Relaxed structures: Ia-3 Dy2O3(110) on P-4m2 Ga2AsP(112) [zincblende (110)]

1 cell of Dy2O3(110) on 2 of Ga2AsP(112), with [1-11] along [20-1]; the film is strained by +5.0% and +4.7% in the plane and −3.4% along its normal. The learned potential PET-MAD placed the film on the substrate, for up to three pairs of terminations. DFT then relaxed up to 6 Å on each side of the interface, with the rest of the substrate held and the rest of the film rigid, and the same atoms of each slab alone.

The strained slab of Ia-3 Dy2O3(110) alone (40 Dy and 60 O atoms), relaxed in r2SCAN+rVV10:
100
Lattice="5.5327 7.8446 0 -5.5327 7.8446 0 0 0 30.24" pbc="T T F"
O -1.92 5.96 6.827
O 0.806 1.733 7.029
Dy 2.099 3.553 6.977
O 2.92 10.036 6.965
O 3.031 5.658 7.136
Dy -3.177 7.827 7.138
Dy 2.458 7.879 7.139
O -1.967 9.915 7.204
Dy 2.139 12.175 7.28
O 0.875 14.103 7.294
Dy -0.784 2.248 8.428
O 0.722 7.779 8.371
O 0.72 4.111 8.541
Dy -0.752 13.663 8.644
Dy -0.736 5.938 8.695
O 0.338 11.623 8.667
O 3.691 7.984 8.846
Dy -0.696 9.578 8.963
O -2.187 4.171 9.059
O -2.185 7.697 9.064
O 0.346 1.916 10.374
Dy 1.996 7.552 10.396
O 0.788 13.996 10.416
O 3.302 5.577 10.54
Dy 1.657 3.943 10.589
O -2.213 10.183 10.594
Dy 1.585 11.817 10.581
O 0.395 5.998 10.728
O 0.808 9.557 10.742
Dy -3.577 8.147 10.781
O -2.227 3.823 12.054
O 3.265 8.049 12.136
Dy -0.752 14.039 12.145
O -1.877 7.706 12.261
Dy -0.788 1.983 12.36
Dy -0.786 9.829 12.36
O 0.305 11.953 12.459
O 0.694 3.765 12.586
Dy -0.823 5.617 12.575
O -4.878 7.992 12.667
O 3.597 5.832 13.996
O -2.359 10.087 13.996
Dy 1.99 11.509 13.954
O 0.651 9.498 14.123
O 0.653 6.237 14.206
Dy -3.161 7.87 14.165
Dy 2.304 7.871 14.166
O -2.36 5.645 14.336
O 3.591 9.899 14.334
Dy 1.986 4.228 14.376
O -4.88 7.743 15.663
O 0.697 11.972 15.745
Dy -0.826 10.119 15.753
O 0.307 3.783 15.868
Dy -0.785 5.905 15.969
Dy -0.788 13.749 15.97
O -1.875 8.029 16.071
Dy -0.748 1.691 16.184
O 3.264 7.684 16.194
O -2.224 11.914 16.276
O 0.79 6.169 17.604
Dy -3.559 7.58 17.562
O 0.368 9.76 17.605
O -2.225 5.576 17.732
Dy 1.588 3.941 17.774
O 3.308 10.16 17.815
Dy 1.653 11.784 17.774
O 0.785 1.725 17.942
O 0.366 13.824 17.942
Dy 1.969 8.149 17.986
O -2.269 8.05 19.341
O -2.233 11.696 19.27
Dy -0.756 6.201 19.361
O 3.652 7.7 19.506
Dy -0.787 9.821 19.55
Dy -0.795 1.976 19.569
O 0.28 4.108 19.646
O 0.68 11.608 19.819
Dy -0.842 13.435 19.756
O 0.666 8.006 19.891
Dy 1.913 3.666 21.206
O -2.007 5.838 21.19
O 0.66 1.688 21.301
O 3.164 10.094 21.263
Dy -3.247 7.887 21.413
Dy 2.392 7.879 21.52
O -1.952 9.877 21.509
O 0.629 14.041 21.492
O 3.192 5.645 21.602
Dy 1.886 12.008 21.78
O 0.566 4.164 22.839
O 0.599 7.813 22.836
Dy -0.89 2.367 22.904
Dy -0.894 5.858 23.047
Dy -0.804 13.76 23.04
O 0.054 11.61 23.107
O 4.057 8.012 23.159
Dy -0.746 9.409 23.205
O -2.164 4.097 23.426
O -2.195 7.763 23.352

The interface (24 As, 40 Dy, 48 Ga, 60 O and 24 P atoms), relaxed in r2SCAN+rVV10:
196
Lattice="5.5327 7.8446 0 -5.5327 7.8446 0 0 0 53.76" pbc="T T F"
As -2.576 5.832 6.747
As 2.957 5.832 6.747
P -2.615 9.689 6.868
P 2.917 9.689 6.868
Ga 1.821 3.817 7.423
Ga 1.821 11.661 7.423
Ga -3.797 7.78 7.459
Ga 1.735 7.78 7.459
Ga -1.406 5.849 8.924
Ga -1.369 9.684 8.888
Ga 4.163 9.684 8.888
Ga -1.406 13.693 8.924
As -0.007 3.853 8.978
P -0.003 7.756 9.017
As -0.007 11.698 8.978
P -0.003 15.601 9.017
P -2.746 5.8 10.924
P 2.787 5.8 10.924
Ga -4.122 7.736 10.938
Ga 1.411 7.736 10.938
As -2.737 9.735 10.932
As 2.796 9.735 10.932
Ga 1.387 3.877 10.983
Ga 1.387 11.722 10.983
P 0 3.842 12.903
Ga -1.383 5.769 12.869
As 0 7.764 12.903
Ga -1.383 9.76 12.937
Ga 4.15 9.76 12.937
P 0 11.687 12.903
Ga -1.383 13.613 12.869
As 0 15.609 12.903
Ga 1.383 3.817 14.83
Ga 1.383 11.662 14.83
As -2.766 5.813 14.864
As 2.766 5.813 14.864
Ga -4.15 7.809 14.898
Ga 1.383 7.809 14.898
P -2.766 9.735 14.864
P 2.766 9.735 14.864
As 0 3.862 16.825
P 0 7.784 16.825
Ga -1.383 9.711 16.791
Ga 4.15 9.711 16.791
As 0 11.707 16.825
P 0 15.629 16.825
Ga -1.383 5.858 16.86
Ga -1.383 13.702 16.86
Ga 1.383 3.907 18.821
P -2.766 5.833 18.786
P 2.766 5.833 18.786
Ga -4.15 7.76 18.752
Ga 1.383 7.76 18.752
As -2.766 9.755 18.786
As 2.766 9.755 18.786
Ga 1.383 11.751 18.821
P 0 3.882 20.747
Ga -1.383 5.809 20.713
As 0 7.804 20.747
P 0 11.727 20.747
Ga -1.383 13.653 20.713
As 0 15.649 20.747
Ga -1.383 9.8 20.782
Ga 4.15 9.8 20.782
Ga 1.383 3.858 22.674
As -2.766 5.853 22.709
As 2.766 5.853 22.709
Ga -4.15 7.849 22.743
Ga 1.383 7.849 22.743
P -2.766 9.776 22.709
P 2.766 9.776 22.709
Ga 1.383 11.702 22.674
As -0.006 3.877 24.645
Ga -1.374 9.751 24.617
P -0.008 15.664 24.644
Ga -1.379 5.87 24.712
Ga 4.144 5.89 24.724
P -0.008 7.808 24.66
Ga 4.121 9.732 24.664
As 0.01 11.738 24.674
Ga -4.134 7.744 26.531
P -2.76 5.844 26.642
Ga 1.333 7.764 26.612
As -2.815 9.813 26.608
Ga 1.336 4.002 26.652
P 2.782 5.874 26.689
As 2.78 9.734 26.701
Ga 1.421 11.759 26.656
Ga -0.97 9.825 28.124
Ga -1.182 13.707 28.522
Ga -1.113 1.918 28.555
P 0.018 3.955 28.572
Ga -1.445 5.784 28.638
As -5.296 7.774 28.599
As 0.01 7.756 28.696
P 0.139 11.758 28.677
O 3.573 5.945 30.25
O 3.581 9.648 30.239
O -2.365 5.751 30.331
Dy 2.083 4.242 30.562
Dy 2.178 7.827 30.742
Dy -3.294 7.919 30.734
Dy 2.21 11.389 30.852
O 1.42 2.114 31.005
O 1.033 9.576 31.232
O 0.993 5.923 31.252
Dy -0.465 1.691 32.114
O -1.694 8.055 32.238
O -4.683 7.486 32.318
O -2.095 11.743 32.262
Dy -0.914 5.864 32.351
Dy -0.865 13.678 32.368
O -1.746 3.658 32.477
O 3.473 7.863 32.549
O 0.798 12.11 32.486
Dy -0.511 10.085 32.639
O 0.719 2.107 33.987
O 0.758 5.73 33.959
Dy -3.254 8.122 34.027
Dy 2.212 3.916 34.221
O 1.161 9.634 34.176
Dy 2.234 11.741 34.222
O -2.208 6.014 34.284
O 3.712 5.691 34.416
Dy 2.196 7.532 34.426
O -1.883 9.895 34.52
Dy -0.535 5.569 35.804
O -4.462 7.748 35.847
O 0.649 12.001 35.846
Dy -0.214 1.927 36.016
O -1.869 3.564 35.974
Dy -0.15 9.774 36.016
O 3.664 8.148 36.057
O 1.073 3.967 36.185
O 0.653 7.558 36.185
Dy -0.531 13.982 36.228
O -1.867 9.656 37.515
O -1.827 6.037 37.597
Dy 2.19 12.027 37.605
O 3.315 5.694 37.722
Dy -3.307 7.816 37.821
Dy 2.224 7.816 37.82
O 1.133 9.941 37.92
O 0.745 1.753 38.047
Dy 2.262 3.605 38.035
O 0.784 13.824 38.127
Dy -0.552 9.497 39.415
O -2.158 3.82 39.456
O 3.797 8.075 39.456
Dy -0.866 5.859 39.626
O 0.787 7.486 39.584
Dy -0.933 13.703 39.625
O 0.785 4.226 39.666
Dy -0.548 2.216 39.836
O -2.153 7.888 39.794
O -1.734 11.477 39.797
O 0.786 13.575 41.124
Dy 2.264 8.107 41.213
O 0.742 9.96 41.206
O 1.131 1.771 41.328
Dy 2.223 3.893 41.43
Dy 2.226 11.737 41.43
O 3.314 6.017 41.531
Dy -3.346 7.524 41.644
O -1.825 5.672 41.654
O 3.662 9.902 41.736
Dy -0.519 13.421 43.019
O 0.632 4.17 43.055
O 1.046 7.72 43.063
Dy -0.153 1.903 43.222
Dy -0.22 9.775 43.208
O -1.879 11.379 43.19
O -1.864 8.142 43.265
Dy -0.555 6.162 43.404
O -4.878 7.568 43.375
O 1.097 11.803 43.424
O 3.632 6.019 44.737
O 3.629 9.561 44.742
Dy 2.138 4.138 44.846
O -2.262 5.736 44.965
O 1.099 2.098 45.133
Dy 2.178 7.783 45.111
Dy -3.342 7.894 45.163
O 0.71 9.6 45.269
O 0.715 5.945 45.438
Dy 2.219 11.475 45.384
Dy -0.704 1.546 46.545
O -4.965 7.465 46.526
O -2.147 11.653 46.615
Dy -1.022 5.842 46.682
O -1.595 8.061 46.698
Dy -0.912 13.733 46.678
Dy -0.674 10.166 46.838
O 0.624 11.983 46.791
O -1.481 3.687 46.869
O 3.355 7.763 46.975

The strained slab of Ia-3 Dy2O3(110) alone (40 Dy and 60 O atoms), relaxed in r2SCAN+rVV10:
100
Lattice="5.5327 7.8446 0 -5.5327 7.8446 0 0 0 30.24" pbc="T T F"
O 3.617 9.621 6.831
O 3.648 5.962 6.902
Dy 2.2 4.315 7.059
O -2.608 5.707 7.116
O 1.39 2.112 7.177
Dy -3.279 7.805 7.225
Dy 2.353 7.867 7.216
O 0.863 5.902 7.449
O 0.895 9.557 7.428
Dy 2.344 11.355 7.364
Dy -0.433 1.71 8.481
O -1.744 8.071 8.648
Dy -0.952 5.848 8.742
O -2.122 11.707 8.743
O -4.705 7.527 8.768
Dy -0.837 13.678 8.842
O 0.79 12.03 8.948
O -1.715 3.629 8.989
O 3.468 7.88 9.057
Dy -0.461 10.067 9.051
O 0.772 2.114 10.434
O 0.787 5.72 10.364
Dy -3.245 8.14 10.489
O 1.17 9.614 10.593
Dy 2.233 3.904 10.7
O -2.2 6.02 10.741
Dy 2.243 11.751 10.682
O 3.717 5.68 10.897
Dy 2.21 7.515 10.889
O -1.849 9.87 10.968
Dy -0.522 5.569 12.255
O -4.45 7.749 12.298
O 0.661 12.002 12.297
O -1.857 3.565 12.425
Dy -0.201 1.928 12.467
O 3.676 8.149 12.508
Dy -0.137 9.774 12.467
O 1.085 3.967 12.635
O 0.666 7.559 12.635
Dy -0.518 13.982 12.678
O -1.814 6.038 14.047
O -1.855 9.656 13.965
Dy 2.203 12.028 14.056
O 3.328 5.694 14.172
Dy -3.294 7.816 14.271
Dy 2.237 7.817 14.271
O 1.146 9.942 14.37
O 0.757 1.754 14.497
Dy 2.274 3.605 14.486
O 0.796 13.825 14.578
O -2.146 3.82 15.906
O 3.81 8.076 15.907
Dy -0.539 9.498 15.865
O 0.8 7.486 16.034
O 0.798 4.226 16.117
Dy -0.853 5.86 16.077
Dy -0.92 13.703 16.076
O -2.14 7.888 16.245
O -1.721 11.478 16.247
Dy -0.535 2.217 16.287
O 0.799 13.576 17.574
Dy 2.277 8.108 17.664
O 0.754 9.96 17.656
O 1.144 1.772 17.779
Dy 2.236 3.893 17.88
Dy 2.239 11.738 17.88
O 3.327 6.017 17.982
O -1.813 5.672 18.105
Dy -3.333 7.524 18.095
O 3.675 9.902 18.187
O 0.645 4.17 19.506
O 1.058 7.721 19.513
Dy -0.506 13.421 19.47
O -1.867 11.379 19.64
Dy -0.141 1.903 19.672
O -1.852 8.143 19.715
Dy -0.208 9.776 19.658
O -4.865 7.569 19.826
Dy -0.543 6.162 19.855
O 1.109 11.804 19.875
O 3.645 6.02 21.188
O 3.642 9.561 21.192
Dy 2.15 4.138 21.297
O -2.25 5.736 21.415
O 1.112 2.098 21.583
Dy 2.19 7.783 21.562
Dy -3.33 7.895 21.614
O 0.723 9.6 21.72
Dy 2.231 11.475 21.835
O 0.728 5.945 21.889
Dy -0.692 1.547 22.995
O -4.953 7.465 22.977
Dy -1.01 5.842 23.133
O -1.582 8.062 23.149
O -2.134 11.654 23.065
Dy -0.899 13.734 23.129
O 0.637 11.984 23.241
O -1.469 3.688 23.319
Dy -0.661 10.166 23.288
O 3.368 7.764 23.425
